Relaxed structures: amorphous Fe39Co31B20Al10

A learned potential made each cell by melting and quenching, and DFT then relaxed it at 0 K.

A cell of the glass, with its volume free (Al10B20Co30Fe38), relaxed in r2SCAN:
98
Lattice="10.0446 0 0 0 10.0446 0 0 0 10.0446" pbc="T T T"
Co 2.847 2.268 0.039
Co 9.099 1.056 0.073
Fe 0.531 2.933 0.182
Fe 4.938 8.24 0.152
Al 6.514 0.214 0.251
Co 8.453 4.805 0.266
B 8.229 6.868 0.509
Co 9.591 8.57 0.488
Co 0.344 6.27 0.632
Fe 2.224 4.761 0.666
Fe 6.201 3.999 0.919
B 1.586 8.778 0.912
B 8.655 3.028 1.065
Al 3.701 0.188 1.226
B 4.045 3.8 1.293
Fe 4.782 5.985 1.337
Co 2.657 7.178 1.322
B 7.048 5.841 1.507
Fe 6.874 8.018 1.685
Fe 1.072 0.53 1.768
Co 7.234 1.937 1.757
Fe 8.551 9.887 2.092
Fe 0.185 4.281 2.166
Fe 4.838 2.136 2.257
Fe 2.348 2.55 2.251
B 1.296 6.045 2.383
Co 8.831 6.478 2.49
Co 9.625 2.084 2.623
Fe 0.521 8.082 2.641
Co 7.782 4.227 2.732
B 2.421 8.926 2.691
Fe 4.441 8.271 2.764
Co 6.108 0.078 2.942
Fe 2.847 4.765 3.039
Co 5.161 4.275 3.142
B 6.541 2.805 3.415
B 4.293 6.322 3.368
Co 6.324 6.413 3.411
Co 3.383 0.676 3.566
Co 2.473 7.054 3.848
Co 8.103 8.477 4.039
Co 0.309 0.063 4.072
B 6.084 8.383 4.057
Al 7.973 1.171 4.158
Co 1.25 2.92 4.189
Fe 0.658 5.442 4.267
B 4.904 9.696 4.439
Co 8.347 5.994 4.743
Al 9.035 3.671 4.834
Co 5.678 1.744 4.869
Al 3.665 2.962 4.988
Fe 2.316 9.074 4.974
Fe 6.508 4.29 5.088
B 2.323 4.781 5.137
Al 0.153 7.732 5.065
Co 4.253 5.412 5.167
Fe 4.391 7.843 5.406
B 8.964 9.689 5.611
Fe 6.56 7.025 5.72
Fe 6.675 9.677 5.703
Co 1.974 1.276 5.751
Co 9.652 1.565 5.859
Fe 4.147 0.33 6.207
Fe 2.161 6.683 6.388
Fe 7.614 2.423 6.521
Co 1.156 3.653 6.472
Fe 9.77 5.612 6.498
Fe 8.42 8.033 6.756
Fe 0.638 9.385 6.906
Co 5.409 3.45 7.103
Fe 3.115 4.593 7.144
Fe 7.464 5.034 7.266
B 0.295 7.357 7.344
Al 5.082 6 7.384
B 2.425 0.294 7.46
Co 3.186 8.46 7.645
Al 5.949 1.116 7.665
Fe 3.376 2.236 7.685
Fe 5.702 8.581 7.689
Fe 8.362 0.307 7.771
B 7.076 6.984 7.807
Al 0.71 1.664 7.987
Al 9.362 3.821 8.146
Fe 1.203 5.428 8.524
B 9.537 8.62 8.469
B 2.103 3.599 8.737
Co 8.967 6.517 8.665
Fe 4.082 0.202 8.877
B 6.216 4.215 8.863
Fe 1.28 7.721 9.04
Fe 7.523 2.566 9.138
Fe 3.394 6.541 9.117
Co 7.557 8.423 9.225
Co 4.221 4.377 9.292
Co 1.632 0.05 9.402
Fe 6.376 6.213 9.551
Fe 5.182 2.239 9.783
B 2.992 8.575 9.801

A cell of the glass, with its volume free (Al10B20Co32Fe40), relaxed in r2SCAN:
102
Lattice="10.2213 0 0 0 10.2213 0 0 0 10.2213" pbc="T T T"
Co 4.478 6.297 0.015
Co 3.271 2.526 0.071
Fe 0.104 9.088 0.143
Fe 8.371 3.584 0.602
Fe 6.726 5.634 0.627
Fe 2.659 10.142 0.64
B 8.911 5.785 0.848
Co 8.936 0.644 0.936
Fe 6.921 1.663 1.232
Fe 8.487 7.824 1.163
Co 6.103 7.882 1.193
B 1.693 2.028 1.265
Al 4.995 0.012 1.526
Co 4.171 4.352 1.515
B 5.016 2.431 1.725
Fe 2.556 6.135 1.844
Co 3.816 8.081 1.751
Fe 0.06 4.709 1.875
B 10.025 6.685 1.933
Co 1.226 8.132 2.086
Fe 0.999 0.334 2.178
Fe 9.999 2.341 2.153
B 9.642 9.334 2.21
Co 6.508 3.832 2.343
Fe 2.054 3.733 2.369
Fe 3.32 1.534 2.489
Al 7.443 9.782 2.577
B 8.483 3.688 2.726
B 2.724 9.516 2.7
Fe 8.256 5.762 2.852
Fe 5.446 6.01 2.893
B 7.163 7.559 2.886
Co 5.631 1.163 3.422
Co 7.801 2.016 3.64
Co 5.493 8.559 3.58
Fe 4.675 3.391 3.756
Al 0.969 6.165 3.793
Fe 9.202 8.003 3.769
Fe 9.455 0.473 3.904
Co 3.39 5.27 4.048
Fe 3.102 7.7 3.952
Fe 1.632 1.909 4.075
Fe 9.935 3.809 4.172
Fe 1.191 9.364 4.357
Co 3.635 10.021 4.386
B 1.896 3.895 4.47
B 3.863 1.672 4.733
Fe 7.389 4.219 4.662
B 4.927 6.86 4.805
Fe 6.972 6.864 4.82
B 5.535 10.202 5
Fe 7.494 9.489 5.079
Co 9.365 5.79 5.313
B 0.398 0.985 5.493
Fe 6.007 2.226 5.56
Fe 5.265 4.825 5.837
B 8.689 7.663 5.845
Co 3.298 3.239 5.855
Co 1.722 5.215 5.967
Co 0.614 7.544 5.97
Co 3.489 6.651 6.068
Co 5.268 8.58 6.096
Co 2.286 1.001 6.173
Al 8.474 1.675 6.204
Fe 0.637 3.133 6.185
Fe 9.612 9.548 6.33
B 8.873 4.084 6.359
Al 2.81 8.9 6.412
Co 4.577 0.702 6.638
B 5.72 6.707 6.719
B 7.17 7.994 6.725
Co 7.689 5.928 6.924
Co 7.124 3.539 7.136
Co 0.492 1.229 7.545
Co 6.984 9.949 7.455
Al 4.776 2.853 7.839
Co 3.424 5.017 7.778
Al 0.196 5.186 7.84
Co 1.861 6.917 7.9
B 5.045 9.464 7.959
Fe 2.046 3.101 8.145
Fe 4.171 7.446 8.114
Al 9.11 7.811 8.209
Fe 1.099 9.139 8.22
Co 9.294 3.088 8.316
Fe 5.774 5.238 8.396
Al 2.94 0.655 8.507
Co 9.075 0.213 8.677
Fe 6.526 7.51 8.754
Fe 7.361 1.8 8.958
B 7.386 3.966 9.059
Co 8.427 5.63 9.178
Co 5.198 0.868 9.264
B 4.114 4.285 9.547
Fe 4.587 8.867 9.836
Co 0.783 1.195 9.875
Fe 2.281 5.104 9.915
Fe 2.389 7.8 9.995
Al 7.12 9.649 9.988
Fe 0.628 3.511 10.142
Fe 0.36 6.576 10.079
Fe 5.762 3.3 10.151

A cell of the glass, with its volume free (Al10B20Co30Fe38), relaxed in r2SCAN:
98
Lattice="10.0636 0 0 0 10.0636 0 0 0 10.0636" pbc="T T T"
Co 3.335 1.169 0.273
Al 1.264 2.724 0.282
B 8.628 3.248 0.545
Al 8.089 6.87 0.479
Fe 0.296 7.963 0.622
B 7.471 0.347 0.68
Co 9.427 1.217 0.68
B 6.776 3.455 0.699
Co 9.868 4.918 0.728
B 3.639 5.218 0.655
Fe 5.596 1.447 0.776
Fe 5.862 5.481 0.897
Co 6.155 8.521 0.857
Co 4.13 7.296 1.285
B 4.544 9.702 1.438
B 0.409 9.848 1.629
Fe 3.333 3.232 1.691
Fe 1.848 5.475 1.703
Fe 2.528 9.166 1.728
Fe 8.524 9.054 1.797
Fe 7.615 1.962 2.052
Fe 7.932 4.667 2.058
B 1.518 7.381 2.107
Co 1.59 1.336 2.152
Co 5.649 3.38 2.373
Al 9.814 2.912 2.479
Fe 9.341 6.86 2.577
Fe 6.758 7.022 2.559
Fe 6.485 10.044 2.612
Co 4.186 1.124 2.768
Fe 4.184 5.268 2.786
B 9.974 4.977 2.864
Co 9.497 0.748 3.31
Fe 4.677 8.68 3.279
B 6.304 5.03 3.406
Co 0.561 8.67 3.374
Fe 1.826 3.934 3.518
Co 2.844 7.29 3.549
B 6.052 1.82 3.599
B 2.661 2.083 3.654
Fe 7.573 3.346 4.144
Fe 7.691 8.549 4.089
B 0.936 1.821 4.202
Fe 2.515 0.044 4.332
Al 0.932 6.156 4.335
Fe 5.339 6.654 4.349
Fe 4.349 3.032 4.426
Fe 8.114 5.844 4.398
Co 7.639 0.901 4.686
Fe 9.844 3.971 4.843
B 9.353 7.614 4.786
Fe 5.289 0.324 4.909
B 0.355 0.172 4.995
Al 3.328 5.326 5.125
B 5.716 8.371 5.257
Co 3.651 8.347 5.512
Co 2.171 2.63 5.615
Co 5.96 4.767 5.566
Fe 1.274 8.254 5.6
B 6.996 9.349 5.931
Fe 9.44 1.983 6.02
Al 6.166 2.4 6.02
Co 7.17 7.213 6.207
Co 9.06 9.113 6.231
Co 3.632 0.893 6.443
Co 9.804 6.45 6.364
Co 8.304 4.594 6.689
Fe 1.353 0.284 6.82
Co 4.8 6.679 6.757
Fe 1.041 4.318 6.906
Co 7.398 0.784 7.219
Al 3.818 3.781 7.229
Fe 5.244 9.121 7.217
Al 2.324 6.386 7.308
B 8.01 2.712 7.505
B 6.558 5.705 7.475
B 7.411 8.796 7.608
Co 2.879 8.647 7.722
Co 6.161 3.772 7.881
Co 1.941 2.267 8.069
Al 0.487 8.253 8.088
Co 8.403 6.981 8.186
Fe 9.615 1.038 8.268
Al 4.951 1.548 8.349
B 2.929 0.499 8.362
Fe 9.648 3.413 8.661
Co 0.221 5.773 8.733
Co 6.219 7.38 8.797
Fe 4.437 5.865 8.886
Co 6.36 9.88 9.099
Co 2.285 4.589 9.218
Fe 7.649 4.787 9.308
Fe 7.476 2.034 9.384
Fe 8.545 9.172 9.381
Fe 4.1 9.08 9.57
Fe 1.36 10.005 9.705
Fe 4.804 3.581 9.822
Fe 2.336 7.08 9.808

A cell of the glass, with its volume free (Al10B20Co32Fe40), relaxed in r2SCAN:
102
Lattice="10.1997 0 0 0 10.1997 0 0 0 10.1997" pbc="T T T"
B 7.117 9.781 0.083
B 10.14 1.891 0.172
Co 8.998 3.561 0.235
Al 1.586 8.766 0.22
Fe 7.392 5.384 0.27
Fe 8.032 1.352 0.464
Co 6.633 3.147 0.491
Fe 5.437 0.735 0.644
B 5.754 6.731 0.607
Co 9.579 9.815 0.662
Fe 3.202 2.442 1.313
Fe 4.974 4.668 1.273
Fe 3.566 6.999 1.277
Fe 5.688 8.654 1.43
Fe 0.79 3.508 1.532
Fe 1.32 0.784 1.556
B 5.15 2.53 1.621
Fe 3.492 9.705 1.592
Fe 1.318 6.25 1.695
Al 9.44 7.652 1.726
B 8.147 3.409 1.942
Co 9.249 5.243 2.241
Co 7.095 6.879 2.227
Fe 7.729 9.647 2.247
Co 9.422 1.719 2.263
Fe 2.878 4.695 2.49
Fe 1.717 8.463 2.601
Fe 6.786 1.926 2.701
Co 4.233 1.12 3.078
Fe 6.986 4.616 3.174
Al 4.872 6.112 3.251
Al 2.134 2.495 3.443
Fe 4.81 3.373 3.48
B 6.194 8.083 3.492
B 8.433 6.554 3.572
Co 4.161 8.504 3.601
Al 10.023 9.881 3.58
Fe 0.807 4.619 3.882
Co 0.091 7.215 3.9
Co 6.073 9.972 3.896
Co 2.277 0.1 4.025
Fe 8.886 3.29 3.952
Co 2.441 6.676 4.036
Fe 8.054 1.026 4.499
B 6.78 2.951 4.514
Fe 8.079 8.452 4.636
B 1.391 8.593 4.643
Fe 6.732 6.404 4.944
B 4.155 10.184 4.9
Fe 0.33 1.917 4.95
Al 3.2 4.512 5.04
Co 9.066 5.612 5.147
Co 5.451 1.593 5.162
B 7.598 4.275 5.302
B 0.803 5.792 5.518
Co 4.39 6.51 5.535
Co 5.609 4.28 5.648
Fe 2.999 1.796 5.699
Co 3.035 8.555 5.741
Al 5.644 8.488 5.906
Fe 0.329 7.822 6.207
Fe 1.343 0.076 6.304
Co 6.989 0.106 6.487
Co 7.258 2.616 6.544
Fe 9.389 3.547 6.493
Co 1.487 3.915 6.47
Fe 9.239 0.768 6.639
Fe 2.25 6.428 6.751
B 0.775 2.079 7.055
Fe 7.612 5.386 7.052
B 5.494 5.774 7.061
Al 4.866 2.519 7.208
Fe 8.205 8.018 7.183
Fe 4.017 10.197 7.186
Co 3.752 4.691 7.544
Co 10.131 5.731 7.538
Co 4.224 7.414 7.641
B 10.143 9.297 7.573
Co 2.041 8.782 8.023
Co 2.592 2.327 8.063
B 1.779 4.874 8.193
Co 8.788 2.228 8.504
Fe 6.315 4.117 8.483
Co 6.103 9.284 8.483
Fe 6.608 1.454 8.649
B 8.775 4.456 8.609
Fe 6.362 6.891 8.564
B 8.465 6.36 8.711
Co 8.47 9.902 8.679
Fe 0.642 0.645 8.813
Co 0.58 3.411 8.764
B 4.697 0.82 8.916
Fe 10.002 7.88 8.994
Fe 2.258 6.652 9.193
Co 4.569 5.74 9.474
Fe 4.462 2.867 9.615
Al 4.112 8.66 9.602
Co 2.948 0.632 9.756
B 1.692 2.226 10.043
Al 0.013 5.538 10.007
Co 2.565 4.435 10.141
Fe 7.737 7.866 10.154
